Relaxed surfaces of BePt4Zn3 (P4/mmm)

Miller indices refer to the conventional cell with roughly a = 2.8 Å, c = 13.3 Å. A slab's termination, or an adsorbate's site, needn't be the most stable one. Unless it was free, the lattice is the bulk crystal's, which may come from another functional.

A (104) slab (4 Be, 16 Pt and 12 Zn atoms), relaxed in RPBE:
32
Lattice="2.8585 0 0 0 17.9662 0 0 0 21.2043" pbc="T T F"
Zn 0 2.635 7.111
Zn 0 7.278 7.122
Zn 0 11.914 7.21
Pt 1.429 0.281 7.328
Pt 1.429 4.981 7.32
Pt 1.429 9.613 7.323
Be 0 16.259 7.502
Pt 1.429 14.25 7.564
Zn 0 0.777 9.503
Pt 1.429 3.047 9.461
Zn 0 5.374 9.505
Pt 1.429 7.653 9.477
Zn 0 9.986 9.489
Be 0 14.359 9.535
Pt 1.429 16.388 9.459
Pt 1.429 12.311 9.657
Pt 1.429 14.525 11.547
Pt 1.429 1.217 11.728
Zn 0 3.497 11.699
Pt 1.429 5.823 11.743
Zn 0 8.093 11.701
Pt 1.429 10.449 11.746
Be 0 12.478 11.669
Zn 0 16.851 11.715
Pt 1.429 12.587 13.641
Be 0 10.578 13.702
Pt 1.429 3.889 13.884
Pt 1.429 8.589 13.877
Pt 1.429 17.224 13.881
Zn 0 14.923 13.994
Zn 0 1.592 14.082
Zn 0 6.235 14.093

A (104) slab with C added as an adsorbate (12 Be, 1 C, 48 Pt and 36 Zn atoms), relaxed in RPBE with the first 48 atoms held:
97
Lattice="8.5755 0 0 0 17.9662 0 0 0 21.2043" pbc="T T F"
Zn 0 2.635 5.861
Zn 2.859 2.635 5.861
Zn 5.717 2.635 5.861
Zn 0 7.278 5.872
Zn 2.859 7.278 5.872
Zn 5.717 7.278 5.872
Zn 0 11.914 5.96
Zn 2.859 11.914 5.96
Zn 5.717 11.914 5.96
Pt 1.429 0.281 6.078
Pt 4.288 0.281 6.078
Pt 7.146 0.281 6.078
Pt 1.429 4.981 6.07
Pt 4.288 4.981 6.07
Pt 7.146 4.981 6.07
Pt 1.429 9.613 6.073
Pt 4.288 9.613 6.073
Pt 7.146 9.613 6.073
Pt 1.429 14.25 6.314
Pt 4.288 14.25 6.314
Pt 7.146 14.25 6.314
Be 0 16.259 6.252
Be 2.859 16.259 6.252
Be 5.717 16.259 6.252
Pt 1.429 3.047 8.211
Pt 4.288 3.047 8.211
Pt 7.146 3.047 8.211
Pt 1.429 7.653 8.227
Pt 4.288 7.653 8.227
Pt 7.146 7.653 8.227
Zn 0 9.986 8.239
Zn 2.859 9.986 8.239
Zn 5.717 9.986 8.239
Pt 1.429 16.388 8.209
Pt 4.288 16.388 8.209
Pt 7.146 16.388 8.209
Zn 0 0.777 8.253
Zn 2.859 0.777 8.253
Zn 5.717 0.777 8.253
Zn 0 5.374 8.255
Zn 2.859 5.374 8.255
Zn 5.717 5.374 8.255
Be 0 14.359 8.285
Be 2.859 14.359 8.285
Be 5.717 14.359 8.285
Pt 1.429 12.311 8.407
Pt 4.288 12.311 8.407
Pt 7.146 12.311 8.407
Pt 1.429 14.495 10.342
Pt 4.289 14.528 10.294
Pt 7.145 14.528 10.294
Zn 0.008 3.494 10.439
Zn 2.851 3.494 10.439
Zn 5.717 3.489 10.44
Zn 0.004 8.102 10.434
Zn 2.855 8.102 10.434
Zn 5.717 8.084 10.413
Be 2.871 12.472 10.413
Be 5.717 12.459 10.405
Be 8.563 12.472 10.413
Pt 1.429 1.206 10.481
Pt 4.287 1.209 10.484
Pt 7.147 1.209 10.484
Pt 1.429 5.843 10.536
Pt 4.286 5.806 10.504
Pt 7.148 5.806 10.504
Pt 4.282 10.432 10.498
Pt 7.152 10.432 10.498
Pt 1.429 10.459 10.512
Zn 0.005 16.844 10.457
Zn 2.854 16.844 10.457
Zn 5.717 16.852 10.46
Be 5.717 10.498 12.421
Pt 1.429 12.581 12.424
Pt 4.316 12.597 12.37
Pt 7.118 12.597 12.37
Pt 1.429 3.812 12.634
Pt 4.281 3.819 12.626
Pt 7.153 3.819 12.626
Pt 4.316 8.438 12.596
Pt 7.118 8.438 12.596
Be 3.138 10.521 12.603
Be 8.296 10.521 12.603
Pt 1.429 17.196 12.631
Pt 4.278 17.19 12.625
Pt 7.156 17.19 12.625
Pt 1.429 8.448 12.659
Zn 0.006 14.894 12.745
Zn 2.853 14.894 12.745
Zn 5.717 14.931 12.744
Zn 0.001 1.541 12.842
Zn 2.858 1.541 12.842
Zn 5.717 1.541 12.837
Zn 0.002 6.148 12.861
Zn 2.856 6.148 12.861
Zn 5.717 6.109 12.866
C 1.429 10.512 12.896

A (104) slab with C added as an adsorbate (12 Be, 1 C, 48 Pt and 36 Zn atoms), relaxed in RPBE with the first 48 atoms held:
97
Lattice="8.5755 0 0 0 17.9662 0 0 0 21.2043" pbc="T T F"
Zn 0 2.635 5.861
Zn 2.859 2.635 5.861
Zn 5.717 2.635 5.861
Zn 0 7.278 5.872
Zn 2.859 7.278 5.872
Zn 5.717 7.278 5.872
Zn 0 11.914 5.96
Zn 2.859 11.914 5.96
Zn 5.717 11.914 5.96
Pt 1.429 0.281 6.078
Pt 4.288 0.281 6.078
Pt 7.146 0.281 6.078
Pt 1.429 4.981 6.07
Pt 4.288 4.981 6.07
Pt 7.146 4.981 6.07
Pt 1.429 9.613 6.073
Pt 4.288 9.613 6.073
Pt 7.146 9.613 6.073
Pt 1.429 14.25 6.314
Pt 4.288 14.25 6.314
Pt 7.146 14.25 6.314
Be 0 16.259 6.252
Be 2.859 16.259 6.252
Be 5.717 16.259 6.252
Pt 1.429 3.047 8.211
Pt 4.288 3.047 8.211
Pt 7.146 3.047 8.211
Pt 1.429 7.653 8.227
Pt 4.288 7.653 8.227
Pt 7.146 7.653 8.227
Zn 0 9.986 8.239
Zn 2.859 9.986 8.239
Zn 5.717 9.986 8.239
Pt 1.429 16.388 8.209
Pt 4.288 16.388 8.209
Pt 7.146 16.388 8.209
Zn 0 0.777 8.253
Zn 2.859 0.777 8.253
Zn 5.717 0.777 8.253
Zn 0 5.374 8.255
Zn 2.859 5.374 8.255
Zn 5.717 5.374 8.255
Be 0 14.359 8.285
Be 2.859 14.359 8.285
Be 5.717 14.359 8.285
Pt 1.429 12.311 8.407
Pt 4.288 12.311 8.407
Pt 7.146 12.311 8.407
Pt 1.422 14.496 10.309
Pt 4.295 14.496 10.309
Pt 7.146 14.53 10.309
Zn 0.002 3.498 10.437
Zn 2.859 3.498 10.438
Zn 5.715 3.498 10.437
Zn 0 8.096 10.408
Zn 2.859 8.118 10.425
Zn 5.717 8.096 10.408
Be 2.859 12.491 10.371
Be 5.747 12.472 10.392
Be 8.545 12.472 10.392
Pt 1.429 1.222 10.481
Pt 4.288 1.222 10.481
Pt 7.146 1.217 10.485
Pt 1.431 5.816 10.501
Pt 4.286 5.816 10.501
Pt 7.146 5.812 10.501
Pt 7.146 10.444 10.497
Zn 2.859 16.848 10.46
Zn 0.005 16.851 10.459
Zn 5.712 16.851 10.459
Pt 1.439 10.503 10.598
Pt 4.278 10.503 10.598
Be 5.782 10.444 12.445
Be 8.511 10.444 12.445
Pt 7.146 12.573 12.387
Pt 1.391 12.729 12.512
Pt 4.326 12.729 12.512
Pt 1.431 3.832 12.629
Pt 4.286 3.832 12.629
Pt 7.146 3.821 12.624
Pt 1.389 8.386 12.583
Pt 4.328 8.386 12.583
Pt 7.146 8.47 12.59
Pt 1.424 17.249 12.627
Pt 4.293 17.249 12.627
Pt 7.146 17.243 12.627
Be 2.859 10.16 12.66
Zn 2.859 1.574 12.845
Zn 2.859 15.046 12.762
Zn 5.748 14.986 12.795
Zn 8.545 14.986 12.795
Zn 0.002 1.574 12.853
Zn 5.715 1.574 12.853
Zn 2.859 6.133 12.87
Zn 5.734 6.112 12.874
Zn 8.559 6.112 12.874
C 2.859 11.781 13.338

A (104) slab with O added as an adsorbate (12 Be, 1 O, 48 Pt and 36 Zn atoms), relaxed in RPBE with the first 48 atoms held:
97
Lattice="8.5755 0 0 0 17.9662 0 0 0 21.2043" pbc="T T F"
Zn 0 2.635 5.861
Zn 2.859 2.635 5.861
Zn 5.717 2.635 5.861
Zn 0 7.278 5.872
Zn 2.859 7.278 5.872
Zn 5.717 7.278 5.872
Zn 0 11.914 5.96
Zn 2.859 11.914 5.96
Zn 5.717 11.914 5.96
Pt 1.429 0.281 6.078
Pt 4.288 0.281 6.078
Pt 7.146 0.281 6.078
Pt 1.429 4.981 6.07
Pt 4.288 4.981 6.07
Pt 7.146 4.981 6.07
Pt 1.429 9.613 6.073
Pt 4.288 9.613 6.073
Pt 7.146 9.613 6.073
Pt 1.429 14.25 6.314
Pt 4.288 14.25 6.314
Pt 7.146 14.25 6.314
Be 0 16.259 6.252
Be 2.859 16.259 6.252
Be 5.717 16.259 6.252
Pt 1.429 3.047 8.211
Pt 4.288 3.047 8.211
Pt 7.146 3.047 8.211
Pt 1.429 7.653 8.227
Pt 4.288 7.653 8.227
Pt 7.146 7.653 8.227
Zn 0 9.986 8.239
Zn 2.859 9.986 8.239
Zn 5.717 9.986 8.239
Pt 1.429 16.388 8.209
Pt 4.288 16.388 8.209
Pt 7.146 16.388 8.209
Zn 0 0.777 8.253
Zn 2.859 0.777 8.253
Zn 5.717 0.777 8.253
Zn 0 5.374 8.255
Zn 2.859 5.374 8.255
Zn 5.717 5.374 8.255
Be 0 14.359 8.285
Be 2.859 14.359 8.285
Be 5.717 14.359 8.285
Pt 1.429 12.311 8.407
Pt 4.288 12.311 8.407
Pt 7.146 12.311 8.407
Pt 1.429 14.531 10.299
Pt 4.289 14.526 10.29
Pt 7.145 14.526 10.29
Zn 0 3.494 10.439
Zn 2.859 3.494 10.439
Zn 5.717 3.49 10.431
Zn 2.876 8.089 10.42
Zn 5.717 8.11 10.44
Zn 8.558 8.089 10.42
Be 5.717 12.444 10.41
Be 0.009 12.47 10.392
Be 2.85 12.47 10.392
Pt 1.429 1.22 10.484
Pt 4.288 1.211 10.483
Pt 7.146 1.211 10.483
Pt 1.429 5.797 10.5
Pt 4.293 5.814 10.499
Pt 7.141 5.814 10.499
Pt 1.429 10.411 10.511
Zn 5.717 16.848 10.459
Zn 0.003 16.857 10.455
Zn 2.855 16.857 10.455
Pt 4.252 10.453 10.553
Pt 7.182 10.453 10.553
Pt 1.429 12.731 12.327
Be 5.717 10.508 12.434
Pt 4.298 12.611 12.361
Pt 7.136 12.611 12.361
Pt 1.429 3.806 12.63
Pt 4.298 3.819 12.622
Pt 7.136 3.819 12.622
Pt 1.429 8.201 12.552
Pt 4.277 8.539 12.623
Pt 7.157 8.539 12.623
Pt 1.429 17.225 12.629
Pt 4.29 17.202 12.627
Pt 7.144 17.202 12.627
Be 0.211 10.399 12.737
Be 2.647 10.399 12.737
Zn 2.872 14.948 12.725
Zn 8.562 14.948 12.725
Zn 5.717 1.539 12.848
Zn 2.87 1.551 12.845
Zn 8.565 1.551 12.845
Zn 5.717 6.201 12.832
Zn 5.717 14.911 12.75
Zn 2.913 6.082 12.874
Zn 8.521 6.082 12.874
O 1.429 10.904 13.574

A (104) slab (12 Be, 48 Pt and 36 Zn atoms), relaxed in RPBE with the first 48 atoms held:
96
Lattice="8.5755 0 0 0 17.9662 0 0 0 21.2043" pbc="T T F"
Zn 0 2.635 5.861
Zn 2.859 2.635 5.861
Zn 5.717 2.635 5.861
Zn 0 7.278 5.872
Zn 2.859 7.278 5.872
Zn 5.717 7.278 5.872
Zn 0 11.914 5.96
Zn 2.859 11.914 5.96
Zn 5.717 11.914 5.96
Pt 1.429 0.281 6.078
Pt 4.288 0.281 6.078
Pt 7.146 0.281 6.078
Pt 1.429 4.981 6.07
Pt 4.288 4.981 6.07
Pt 7.146 4.981 6.07
Pt 1.429 9.613 6.073
Pt 4.288 9.613 6.073
Pt 7.146 9.613 6.073
Pt 1.429 14.25 6.314
Pt 4.288 14.25 6.314
Pt 7.146 14.25 6.314
Be 0 16.259 6.252
Be 2.859 16.259 6.252
Be 5.717 16.259 6.252
Pt 1.429 3.047 8.211
Pt 4.288 3.047 8.211
Pt 7.146 3.047 8.211
Pt 1.429 7.653 8.227
Pt 4.288 7.653 8.227
Pt 7.146 7.653 8.227
Zn 0 9.986 8.239
Zn 2.859 9.986 8.239
Zn 5.717 9.986 8.239
Pt 1.429 16.388 8.209
Pt 4.288 16.388 8.209
Pt 7.146 16.388 8.209
Zn 0 0.777 8.253
Zn 2.859 0.777 8.253
Zn 5.717 0.777 8.253
Zn 0 5.374 8.255
Zn 2.859 5.374 8.255
Zn 5.717 5.374 8.255
Be 0 14.359 8.285
Be 2.859 14.359 8.285
Be 5.717 14.359 8.285
Pt 1.429 12.311 8.407
Pt 4.288 12.311 8.407
Pt 7.146 12.311 8.407
Pt 1.429 14.514 10.304
Pt 4.288 14.516 10.303
Pt 7.146 14.516 10.303
Zn 0 3.481 10.444
Zn 2.858 3.481 10.444
Zn 5.717 3.481 10.444
Zn 0 8.08 10.449
Zn 2.858 8.08 10.449
Zn 5.717 8.081 10.449
Be 0 12.464 10.415
Be 2.859 12.464 10.415
Be 5.717 12.464 10.414
Pt 1.429 1.202 10.485
Pt 4.288 1.202 10.485
Pt 7.146 1.202 10.485
Pt 1.429 5.805 10.5
Pt 4.288 5.805 10.5
Pt 7.146 5.805 10.5
Pt 1.429 10.434 10.494
Pt 4.288 10.436 10.498
Pt 7.146 10.436 10.498
Zn 0 16.841 10.462
Zn 2.859 16.841 10.462
Zn 5.717 16.84 10.462
Pt 1.429 12.564 12.386
Pt 4.287 12.571 12.387
Pt 7.147 12.571 12.387
Be 0 10.565 12.456
Be 2.858 10.565 12.456
Be 5.717 10.566 12.457
Pt 1.429 3.867 12.629
Pt 4.288 3.866 12.629
Pt 7.146 3.866 12.629
Pt 1.429 8.572 12.623
Pt 4.288 8.575 12.626
Pt 7.146 8.575 12.626
Pt 1.429 17.202 12.629
Pt 4.288 17.202 12.63
Pt 7.146 17.202 12.63
Zn 0 14.906 12.747
Zn 2.858 14.906 12.747
Zn 5.717 14.907 12.747
Zn 0 1.572 12.831
Zn 2.858 1.572 12.831
Zn 5.717 1.572 12.832
Zn 2.86 6.224 12.839
Zn 5.717 6.222 12.838
Zn 8.575 6.224 12.839
